Relaxed structures from a DFT study of the reaction O-BCl2* + NH3 → O-BCl(NH2)* + HCl (co-reactant's ligand exchange; following O-H* + BCl3 → O-BCl2* + HCl; the grafted B is bonded to one O of the surface) on α-cristobalite SiO2(101) with 4.9 single silanols per nm²

They can include metastable forms and reference structures, such as a clean host or a free molecule. Learned potentials proposed many of the starting structures, and made any amorphous part.

A slab (BClH17NO64Si32), relaxed in r2SCAN+rVV10 with the first 40 atoms held:
116
Lattice="12.8567 0 0 -2.0524 12.6918 0 0 0 22.5" pbc="T T F"
H 7.08 2.814 6
H 3.353 5.987 6
H -0.375 9.16 6
H 8.755 12.333 6
H 1.73 0.184 6.474
H 10.859 3.357 6.474
H 7.132 6.53 6.474
H 3.405 9.703 6.474
O 5.86 1.102 7.332
O 2.133 4.275 7.332
O 11.262 7.448 7.332
O 7.535 10.621 7.332
Si 6.589 2.542 7.355
Si 2.862 5.715 7.355
Si -0.866 8.888 7.355
Si 8.264 12.061 7.355
Si 2.254 0.295 7.843
O 9.267 0.518 7.774
Si 11.383 3.467 7.843
O 5.539 3.691 7.774
Si 7.656 6.64 7.843
O 1.812 6.864 7.774
Si 3.929 9.813 7.843
O 10.941 10.037 7.774
O 0 2.816 7.898
O 9.129 5.989 7.898
O 5.402 9.162 7.898
O 1.675 12.335 7.898
Si 5.232 0.017 8.345
O 2.383 1.84 8.29
Si 1.505 3.19 8.345
O 11.512 5.013 8.29
Si 10.634 6.363 8.345
O 7.785 8.186 8.29
Si 6.907 9.536 8.345
O 4.058 11.358 8.29
O 7.806 2.577 8.414
O 4.078 5.75 8.414
O 0.351 8.923 8.414
O 9.481 12.096 8.414
Si 1.648 8.063 8.849
Si 10.778 11.239 8.843
Si 9.107 1.718 8.854
O 10.407 2.676 8.862
Si 5.377 4.893 8.855
O 6.681 5.847 8.864
O 2.951 9.02 8.866
O -0.772 12.19 8.866
O 5.251 0.646 9.835
O 1.54 3.839 9.817
O 10.645 7.003 9.827
O 6.946 10.165 9.828
O 8.938 1.132 10.35
O 1.43 7.479 10.338
O 10.562 10.659 10.335
O 5.183 4.331 10.357
O 0.121 2.14 11.217
Si 4.629 0.39 11.299
Si 0.884 3.567 11.259
O 9.247 5.342 11.292
Si 10.021 6.763 11.295
O 5.511 8.508 11.274
Si 6.316 9.915 11.288
O 1.808 11.651 11.265
O -0.148 4.753 11.614
O 5.303 11.123 11.633
O 3.599 1.573 11.677
O 9.014 7.969 11.663
Si 11.096 10.86 11.843
Si 9.438 1.343 11.878
Si 5.694 4.517 11.885
Si 1.962 7.639 11.857
O 3.44 7.024 12.008
O -0.297 10.195 12.017
O 10.915 0.726 12.109
O 7.164 3.887 12.073
O 9.553 2.908 12.246
O -1.599 12.419 12.233
O 5.808 6.073 12.304
O 2.083 9.203 12.264
Si 1.239 10.57 12.318
O 5.8 0.401 12.414
Si 12.462 1.1 12.354
O 2.052 3.586 12.375
Si 8.699 4.273 12.386
O 11.217 6.785 12.383
Si 4.96 7.443 12.37
O 7.481 9.928 12.405
O 8.398 0.562 12.838
Si 3.372 2.747 12.776
O 4.66 3.717 12.842
Si -0.353 5.885 12.757
O 0.945 6.852 12.835
Si 8.816 9.104 12.808
Si 5.083 12.246 12.776
O 10.088 10.109 12.854
O -0.169 1.774 13.821
O 1.441 11.229 13.786
O 8.814 4.89 13.879
O 5.153 8.048 13.863
H 4.968 8.98 14.027
H 0.735 1.744 14.165
O 2.976 2.126 14.226
H 9.696 5.068 14.224
O -0.699 5.184 14.181
O 4.875 11.457 14.182
H -0.38 4.287 14.325
O 8.704 8.487 14.294
H 7.947 7.927 14.49
H 3.603 1.598 14.733
H -0.982 10.471 14.849
H 4.195 11.774 14.785
B 0.9 11.425 15.005
N -0.354 11.006 15.429
Cl 1.949 12.34 16.166
H -0.698 11.177 16.356
